Relaxed structures: In0.4375Ga0.5625As/GaAs0.1875Sb0.8125 on In0.375Al0.625As(001)

Each layer is strained to the substrate's lattice, and an alloy is one quasirandom cell.

A superlattice of the two layers (As29Ga38In10Sb19), relaxed in r2SCAN:
96
Lattice="8.235 0 0 0 8.235 0 0 0 36.1756" pbc="T T T"
In 8.206 0.054 0.731
In 0.002 4.054 0.692
Ga 4.109 4.129 0.759
Ga 4.139 8.223 0.838
As 6.085 4.1 2.224
As 2.144 4.184 2.195
As 2.123 8.164 2.23
As 6.106 0.021 2.311
Ga 2.09 6.158 3.643
Ga 6.148 6.15 3.634
In 2.103 2.073 3.728
Ga 6.12 2.09 3.684
As 8.231 6.09 4.98
As 8.113 2.158 5.108
As 4.125 6.171 5.074
As 4.233 2.059 5.235
Ga 4.148 4.161 6.528
Ga 8.189 4.164 6.519
Ga 4.162 8.187 6.532
In 8.197 8.202 6.54
As 2.064 4.125 7.844
As 2.174 0.001 7.94
As 6.154 4.228 7.964
As 6.065 8.132 8.059
In 2.134 2.092 9.497
In 6.118 2.087 9.5
In 2.122 6.151 9.496
Ga 6.118 6.156 9.491
As 8.128 6.168 10.86
As 0.008 2.066 10.987
As 4.233 6.15 11.08
As 4.129 2.08 11.208
In 8.185 4.163 12.516
Ga 4.161 8.193 12.511
In 8.199 8.188 12.492
Ga 4.17 4.157 12.557
As 2.148 4.243 13.933
As 2.156 8.11 13.919
As 6.085 8.227 14.045
As 6.089 4.123 14.104
In 2.088 2.059 15.357
Ga 2.109 6.177 15.424
Ga 6.132 2.03 15.452
Ga 6.131 6.203 15.467
As 8.163 2.037 16.84
As 0.018 6.199 16.78
As 4.176 2.04 16.923
As 4.103 6.191 16.904
Ga 8.207 4.133 18.153
Ga 0.063 8.222 18.235
Ga 4.048 0.009 18.322
Ga 4.14 4.106 18.256
As 2.025 0.029 19.741
Sb 2.021 4.097 19.749
Sb 6.21 4.106 19.837
Sb 6.205 8.23 19.8
Ga 2.045 6.275 21.187
Ga 1.972 1.97 21.29
Ga 6.289 2.022 21.426
Ga 6.179 6.192 21.373
As 0.053 2.006 22.859
Sb 4.089 2.018 22.853
Sb 0.052 6.199 22.86
Sb 4.058 6.215 22.856
Ga 0.032 4.01 24.293
Ga 0.088 0.076 24.408
Ga 4.103 4.114 24.384
Ga 4.014 0.003 24.5
As 2.029 0.016 25.935
Sb 6.193 0.017 25.939
Sb 2.039 4.1 25.939
Sb 6.207 4.102 25.931
Ga 2.047 1.96 27.426
Ga 2.036 6.273 27.408
Ga 6.184 2.046 27.545
Ga 6.199 6.192 27.521
Sb 4.073 2.019 29.044
Sb 0.042 2.022 29.086
Sb 0.04 6.219 29.087
Sb 4.08 6.217 29.053
Ga 0.033 4.12 30.617
Ga 4.085 4.1 30.58
Ga 0.095 0.004 30.741
Ga 4.022 0.022 30.709
As 2.072 0.031 32.216
Sb 6.163 0.031 32.206
Sb 2.076 4.106 32.217
Sb 6.162 4.081 32.157
Ga 6.119 6.165 33.699
Ga 2.115 6.285 33.663
Ga 2.016 1.973 33.762
Ga 6.233 2.062 33.839
Sb 0.002 6.191 35.149
As 0.024 2.036 35.201
Sb 4.105 2.031 35.386
Sb 4.12 6.204 35.353
